Relaxed structures from a DFT study of interstitial H near the interface of amorphous HfO2 on amorphous InGaZn4O7

They can include metastable forms and reference structures, such as a clean host or a free molecule. Learned potentials proposed many of the starting structures, and made any amorphous part.

A periodic cell (Ga11HHf40In11O157Zn44, charge -1), relaxed in HSE06:
264
Lattice="11 0 0 0 11 0 0 0 26.5684" pbc="T T T"
O 4.41 8.586 0.116
O 2.944 6.431 0.599
O 10.942 7.149 0.563
O 9.691 9.539 0.834
In 1.48 2.544 0.855
Zn 0.137 10.822 1.044
Zn 7.296 7.134 1.109
O 6.728 9.008 1.086
O 6.129 5.57 1.307
Zn 2.793 8.348 1.344
O 1.9 10.014 1.283
Zn 5.845 1.892 1.442
O 5.217 0.035 1.5
O 1.266 4.505 1.464
In 7.983 10.62 1.528
O 7.81 1.665 1.942
O 10.85 1.62 1.966
Zn 4.344 5.936 1.979
Zn 3.347 0.082 2.088
Zn 10.171 8.022 2.216
O 2.606 1.841 2.463
O 5.298 3.323 2.599
Zn 5.416 9.104 2.576
Ga 9.278 2.448 2.664
O 8.882 4.214 2.65
Zn 6.885 4.397 2.705
O 8.436 7.245 2.753
O 4.04 7.748 2.798
Zn 1.425 5.165 3.238
Zn 0.887 1.759 3.73
O 3.406 5.395 3.68
O 0.12 6.527 3.717
O 7.704 10.471 3.67
In 3.665 3.163 3.789
O 10.458 9.262 3.797
O 4.139 10.48 3.899
In 9.052 5.721 4.133
H 6.065 8.594 4.103
Zn 7.716 8.468 4.171
Zn 5.932 0.199 4.358
O 9.846 1.868 4.389
O 1.64 3.493 4.415
Zn 9.505 10.86 4.467
O 7.071 4.865 4.623
Ga 3.621 7.077 4.551
O 2.234 8.372 4.746
Ga 0.414 8.034 4.773
O 5.002 2.026 5.034
O 1.53 0.421 5.074
Ga 2.856 10.088 5.135
Zn 6.307 3.362 5.495
O 8.221 7.202 5.628
O 4.907 7.281 5.838
Zn 0.956 4.611 5.922
O 9.976 4.921 5.87
Zn 9.525 2.994 6.026
Zn 6.492 6.124 6.083
O 9.111 10.714 6.328
O 6.109 10.834 6.339
O 2.216 5.963 6.444
Ga 1.265 1.34 6.639
O 0.026 7.927 6.567
Zn 5.379 8.971 6.734
Zn 4.685 1.209 6.781
O 7.733 2.468 6.771
O 0.375 2.899 6.929
O 5.355 4.494 6.914
O 3.477 9.777 6.863
Ga 7.691 0.571 7.019
In 9.426 6.577 7.289
Zn 10.246 9.586 7.355
O 2.896 1.291 7.504
Zn 3.708 5.293 7.483
Zn 1.817 7.439 7.68
O 0.495 0.113 7.802
O 7.629 5.536 7.996
In 6.606 3.645 8.421
O 6.355 8.346 8.359
O 5.308 1.992 8.503
Ga 2.619 10.468 8.454
Zn 0.646 3.879 8.691
O 10.698 5.595 8.709
O 9.418 8.399 8.748
O 7.687 0.271 8.815
O 3.538 6.841 8.888
O 1.593 8.941 8.9
O 2.596 4.13 8.953
Zn 3.37 2.355 9.205
Zn 4.614 8.359 9.432
Ga 0.314 0.906 9.475
In 6.723 6.457 9.606
O 4.189 10.24 9.611
Zn 5.725 0.517 9.66
O 10.714 2.565 9.797
In 7.719 9.336 9.795
O 2.086 0.731 9.919
O 5.375 4.882 10.059
In 10.972 8.917 10.269
O 7.389 3.128 10.42
Ga 10.271 5.915 10.442
O 10.164 10.844 10.377
Zn 8.234 1.351 10.464
In 3.326 5.473 10.469
O 6.054 7.982 10.849
O 8.429 6.119 10.873
O 4.11 2.088 11.048
O 0.503 7.107 11.096
O 6.908 10.962 11.132
Zn 5.592 3.343 11.373
O 8.935 8.857 11.484
In 3.339 10.947 11.536
Zn 8.43 4.276 11.639
O 10.424 4.546 11.694
Zn 10.777 2.62 11.756
O 1.6 9.775 11.962
O 2.301 4.587 12.097
O 3.716 6.876 12.107
Zn 2.061 7.928 12.175
Zn 9.438 10.601 12.223
O 9.099 1.585 12.296
Zn 2.763 2.652 12.389
Zn 8.309 7.38 12.539
Ga 5.178 7.929 12.544
O 4.708 9.707 12.612
O 1.028 1.827 12.967
Zn 6.364 10.772 12.965
Zn 0.562 5.44 13.056
O 5.156 4.005 13.185
O 6.545 7.032 13.425
O 3.742 0.923 13.455
O 8.19 4.095 13.564
Zn 3.487 5.104 13.629
Zn 1.052 10.845 13.69
O 6.554 1.613 13.796
O 1.392 7.107 13.793
Ga 8.281 2.265 13.859
O 9.547 6.655 13.886
O 10.198 9.965 13.881
Zn 6.498 5.086 13.979
Zn 10.748 8.114 14.335
O 7.159 9.589 14.311
O 2.96 3.183 14.401
O 10.931 4.26 14.631
Zn 4.075 10.248 14.617
Hf 4.812 2.23 14.679
O 4.513 8.198 14.773
O 2.186 9.715 14.907
Hf 1.136 2.68 14.971
O 9.309 1.528 15.19
Hf 9.283 5.253 15.348
Hf 2.579 7.703 15.436
Hf 8.745 10.325 15.38
O 3.103 5.744 15.452
Hf 6.507 7.847 15.532
O 0.979 0.847 15.589
O 7.269 5.893 15.614
O 4.776 0.686 16.024
O 5.099 3.757 16.051
O 8.479 8.345 16.114
O 8.196 3.763 16.241
O 0.644 7.951 16.168
O 7.54 0.464 16.553
O 10.248 9.999 16.629
O 1.822 3.299 16.8
Hf 1.306 10.268 16.864
O 5.396 6.566 17.028
O 5.887 9.1 17.025
Hf 3.382 4.61 17.126
O 9.826 6.026 17.128
Hf 8.729 2.069 17.233
O 2.897 8.759 17.207
Hf 6.597 4.715 17.379
Hf 10.093 8.035 17.468
Hf 5.851 0.07 17.671
O 1.94 0.691 18.074
O 10.249 3.508 18.061
Hf 4.481 7.925 18.189
O 10.153 1.032 18.296
O 7.245 2.861 18.339
O 2.977 6.214 18.31
Hf 0.906 2.294 18.509
O 4.885 4.261 18.503
O 7.687 5.803 18.743
O 0.318 9.393 18.654
O 8.743 8.662 18.913
O 7.5 0.293 19.012
O 4.728 9.879 18.966
O 5.08 1.483 19.204
O 2.324 3.791 19.193
Hf 9.557 5.094 19.187
O 0.303 6.857 19.333
Hf 9.362 10.6 19.573
O 5.642 7.433 19.837
Hf 4.184 3.218 20.087
Hf 1.852 5.671 20.068
Hf 7.213 1.985 20.329
Hf 7.667 7.692 20.303
O 8.659 3.629 20.378
Hf 1.069 8.76 20.374
O 0.644 1.984 20.514
O 2.764 7.56 20.606
O 2.395 10.299 20.58
Hf 4.35 10.967 20.553
O 10.954 4.664 20.717
O 8.994 1.123 20.842
O 8.987 6.398 20.931
O 5.891 3.411 21.102
O 10.885 10.334 21.059
O 3.333 1.655 21.189
O 3.547 4.967 21.188
O 8.365 9.505 21.273
O 6.157 0.509 21.415
Hf 10.033 2.734 21.558
Hf 4.689 7.395 21.669
Hf 1.586 0.702 21.86
O 4.707 9.448 21.895
O 10.961 7.987 22.069
O 6.709 8.003 22.162
O 1.395 5.943 22.304
Hf 10.222 5.894 22.463
O 7.829 2.535 22.646
O 5.755 5.892 22.604
Hf 6.582 10.052 22.726
Hf 9.889 9.863 22.849
O 10.842 1.155 22.939
O 1.719 3.233 22.955
Hf 6.529 4.077 22.964
O 1.642 9.721 23.037
Hf 2.924 4.668 23.13
O 10.292 3.948 23.178
O 8.277 5.501 23.446
O 3.564 7.282 23.355
Hf 1.53 7.707 23.479
O 8.285 10.904 23.51
O 4.609 3.498 23.618
O 2.36 0.983 23.804
O 8.836 8.286 23.787
Hf 7.116 7.095 24.087
O 5.719 0.611 24.198
Hf 0.536 2.457 24.499
O 10.943 6.731 24.486
O 6.057 8.899 24.503
Hf 7.749 1.502 24.625
O 10.788 9.675 24.739
Hf 4.061 1.889 24.838
O 2.421 5.692 24.823
O 7.176 3.575 24.947
Zn 9.136 4.131 24.875
O 9.533 2.103 25.08
Hf 1.848 10.429 25.051
O 5.602 6.107 25.214
O 2.152 8.397 25.294
Hf 3.91 7.138 25.453
O 2.399 2.917 25.589
O 10.98 4.111 25.722
Hf 9.838 8.133 25.666
O 3.691 0.036 25.759
O 8.152 7.073 25.921
O 0.809 0.909 26.027
Hf 5.557 10.173 26.084
O 7.332 0.255 26.19
O 5.11 2.623 26.349
Zn 5.92 4.416 26.252
Hf 1.063 5.663 26.39

A periodic cell (Ga11HHf40In11O157Zn44, net moment 1 μB), relaxed in HSE06:
264
Lattice="11 0 0 0 11 0 0 0 26.5684" pbc="T T T"
O 4.388 8.597 0.142
O 10.942 7.095 0.532
O 2.936 6.472 0.646
In 1.46 2.487 0.826
O 6.775 8.946 0.887
O 9.709 9.474 0.863
Zn 0.152 10.766 1.045
Zn 7.344 7.078 1.096
O 6.162 5.529 1.308
Zn 5.913 1.762 1.402
O 1.264 4.447 1.423
Zn 2.844 8.343 1.435
O 1.854 9.943 1.487
O 5.147 10.956 1.492
In 7.981 10.473 1.569
O 10.856 1.561 2.008
Zn 4.418 6.019 1.95
Zn 3.309 0.051 2.151
Zn 10.157 7.895 2.162
O 7.817 1.384 2.308
O 2.618 1.852 2.448
Zn 5.497 9.142 2.43
O 5.415 3.193 2.574
O 8.884 4.098 2.686
Zn 6.909 4.354 2.698
Ga 9.295 2.336 2.764
O 8.423 7.225 2.777
O 4.234 7.773 2.915
Zn 1.427 5.129 3.162
O 3.426 5.375 3.545
O 0.112 6.502 3.645
O 6.995 9.894 3.574
Zn 0.982 1.827 3.7
In 3.737 3.186 3.703
O 10.237 9.171 3.907
O 3.976 10.578 4.007
In 9.038 5.692 4.113
Zn 5.774 0.214 4.392
O 1.717 3.517 4.399
Zn 8.246 8.698 4.443
O 9.964 1.882 4.501
O 7.081 4.894 4.623
Ga 3.444 6.951 4.591
O 2.154 8.365 4.552
H 5.574 7.803 4.731
Zn 10.143 10.949 4.726
Ga 0.373 7.956 4.76
O 5.016 2.084 5.032
O 1.265 0.291 5.087
Ga 2.73 10.028 5.165
Zn 6.375 3.361 5.485
O 5.118 7.471 5.518
O 8.273 7.198 5.679
Zn 1.063 4.68 5.862
O 10.062 4.976 5.851
Zn 9.583 3.069 6.097
O 2.474 6.104 6.146
O 8.879 10.398 6.088
Zn 6.639 6.071 6.204
O 5.997 10.863 6.39
Ga 1.19 1.349 6.636
O 0.115 7.939 6.576
O 7.776 2.428 6.734
Zn 4.676 1.346 6.77
Ga 7.687 0.514 6.931
O 0.498 3.011 6.908
O 5.384 4.567 6.898
Zn 5.3 9.072 6.931
O 3.296 9.454 6.877
In 9.495 6.585 7.326
O 2.858 1.081 7.368
Zn 10.184 9.588 7.353
Zn 3.696 5.278 7.508
Zn 2.003 7.704 7.559
O 0.074 0.336 7.693
O 7.669 5.538 8.001
In 6.609 3.663 8.434
O 6.256 8.295 8.401
O 5.225 2.054 8.512
Ga 2.684 10.473 8.488
O 7.676 0.257 8.739
Zn 0.637 3.903 8.702
O 10.72 5.609 8.73
O 9.368 8.419 8.726
O 3.461 6.892 8.752
O 1.444 9.143 8.844
O 2.607 4.169 8.901
Zn 3.324 2.382 9.225
Ga 0.259 0.952 9.428
Zn 5.756 0.545 9.601
In 6.756 6.482 9.63
O 4.202 10.25 9.619
Zn 4.554 8.3 9.691
O 2.063 0.823 9.809
O 10.688 2.619 9.808
In 7.684 9.36 9.825
O 5.351 4.95 10.059
In 10.883 8.968 10.251
Zn 8.282 1.377 10.425
O 7.377 3.149 10.42
In 3.298 5.568 10.431
O 10.115 10.925 10.374
Ga 10.309 5.949 10.464
O 8.466 6.129 10.877
O 6.232 8.06 10.918
O 6.927 0.037 11.095
O 4.06 2.152 11.065
O 0.524 7.184 11.052
Zn 5.572 3.394 11.371
In 3.356 0.049 11.546
O 8.981 8.903 11.487
Zn 8.468 4.287 11.63
O 3.746 7.352 11.571
O 10.489 4.591 11.715
Zn 10.772 2.649 11.762
O 1.603 9.943 11.971
Zn 2.031 8.073 12.104
O 2.43 4.749 12.168
Zn 9.467 10.655 12.242
O 9.101 1.63 12.306
Zn 2.754 2.742 12.421
Zn 8.3 7.418 12.52
Ga 5.185 8.034 12.579
O 4.76 9.832 12.619
Zn 6.429 10.836 12.948
O 1.034 1.916 12.984
Zn 0.611 5.493 13.075
O 5.167 4.018 13.211
O 6.536 7.036 13.405
O 3.731 0.999 13.473
O 8.22 4.129 13.559
O 1.457 7.183 13.721
Zn 1.07 10.906 13.707
O 6.574 1.641 13.827
Zn 3.516 5.008 13.813
Ga 8.298 2.302 13.873
O 9.556 6.696 13.879
O 10.219 10.002 13.889
Zn 6.528 5.109 13.955
Zn 10.765 8.146 14.299
O 7.186 9.594 14.281
O 2.946 3.195 14.452
O 10.955 4.322 14.643
O 4.509 8.159 14.629
Zn 4.087 10.296 14.587
Hf 4.825 2.24 14.702
O 2.218 9.761 14.919
Hf 1.108 2.708 15.003
O 9.334 1.562 15.197
Hf 9.289 5.288 15.341
Hf 2.581 7.738 15.403
Hf 8.755 10.334 15.379
O 3.062 5.774 15.521
Hf 6.522 7.855 15.507
O 0.972 0.865 15.597
O 7.274 5.911 15.607
O 4.782 0.693 16.024
O 5.074 3.786 16.064
O 0.641 7.948 16.122
O 8.473 8.359 16.116
O 8.199 3.785 16.233
O 7.553 0.47 16.55
O 10.257 10.003 16.627
O 1.805 3.317 16.827
Hf 1.316 10.282 16.866
O 5.395 6.577 17.006
O 5.849 9.111 16.965
O 9.823 6.035 17.135
Hf 8.739 2.088 17.221
Hf 3.366 4.622 17.188
O 2.905 8.749 17.187
Hf 6.593 4.718 17.368
Hf 10.107 8.04 17.457
Hf 5.857 0.067 17.664
O 1.942 0.702 18.076
O 10.243 3.51 18.057
Hf 4.484 7.918 18.178
O 10.146 1.032 18.299
O 7.235 2.848 18.318
O 2.999 6.229 18.375
Hf 0.897 2.298 18.517
O 4.893 4.259 18.522
O 0.343 9.379 18.631
O 7.677 5.803 18.742
O 8.759 8.648 18.918
O 7.486 0.263 19.012
O 4.747 9.866 18.959
O 5.088 1.474 19.21
O 2.327 3.796 19.206
Hf 9.548 5.093 19.188
O 0.31 6.85 19.343
Hf 9.353 10.594 19.562
O 5.63 7.416 19.834
Hf 4.185 3.211 20.1
Hf 1.842 5.664 20.109
Hf 7.197 1.964 20.308
Hf 7.659 7.673 20.293
O 8.643 3.61 20.367
Hf 1.058 8.747 20.369
O 0.625 1.983 20.516
Hf 4.349 10.948 20.549
O 2.391 10.29 20.557
O 10.937 4.657 20.724
O 2.729 7.551 20.68
O 8.972 1.1 20.842
O 8.977 6.382 20.927
O 10.867 10.317 21.043
O 5.896 3.389 21.109
O 3.326 1.641 21.176
O 3.565 4.967 21.202
O 8.345 9.494 21.281
O 6.15 0.496 21.425
Hf 10.001 2.714 21.562
Hf 4.689 7.361 21.673
Hf 1.574 0.691 21.83
O 4.706 9.423 21.887
O 10.948 7.961 22.059
O 6.705 7.965 22.157
O 1.393 5.905 22.32
Hf 10.215 5.871 22.461
O 5.746 5.863 22.643
O 7.848 2.511 22.665
Hf 6.583 10.019 22.712
Hf 9.876 9.838 22.838
O 10.834 1.133 22.933
O 1.73 3.233 22.959
Hf 6.54 4.045 22.967
O 1.619 9.704 22.993
Hf 2.951 4.654 23.147
O 10.291 3.918 23.181
O 8.272 5.466 23.431
O 3.567 7.252 23.362
Hf 1.541 7.691 23.44
O 4.618 3.459 23.623
O 8.275 10.857 23.557
O 2.353 0.969 23.77
O 8.829 8.245 23.777
Hf 7.102 7.054 24.09
O 5.726 0.566 24.224
Hf 0.532 2.446 24.474
O 10.964 6.706 24.466
O 6.039 8.863 24.494
Hf 7.751 1.483 24.643
O 10.775 9.65 24.727
Hf 4.052 1.86 24.842
Zn 9.13 4.115 24.879
O 2.467 5.655 24.861
O 7.173 3.552 24.959
Hf 1.83 10.411 24.984
O 9.535 2.077 25.095
O 5.589 6.1 25.251
O 2.15 8.396 25.258
Hf 3.904 7.149 25.467
O 2.39 2.88 25.576
Hf 9.845 8.079 25.63
O 10.98 4.091 25.704
O 3.659 10.998 25.734
O 8.188 6.976 25.898
O 0.811 0.859 26.036
Hf 5.555 10.165 26.046
O 7.272 0.374 26.314
Zn 5.896 4.379 26.255
O 5.102 2.577 26.359
Hf 1.077 5.626 26.371
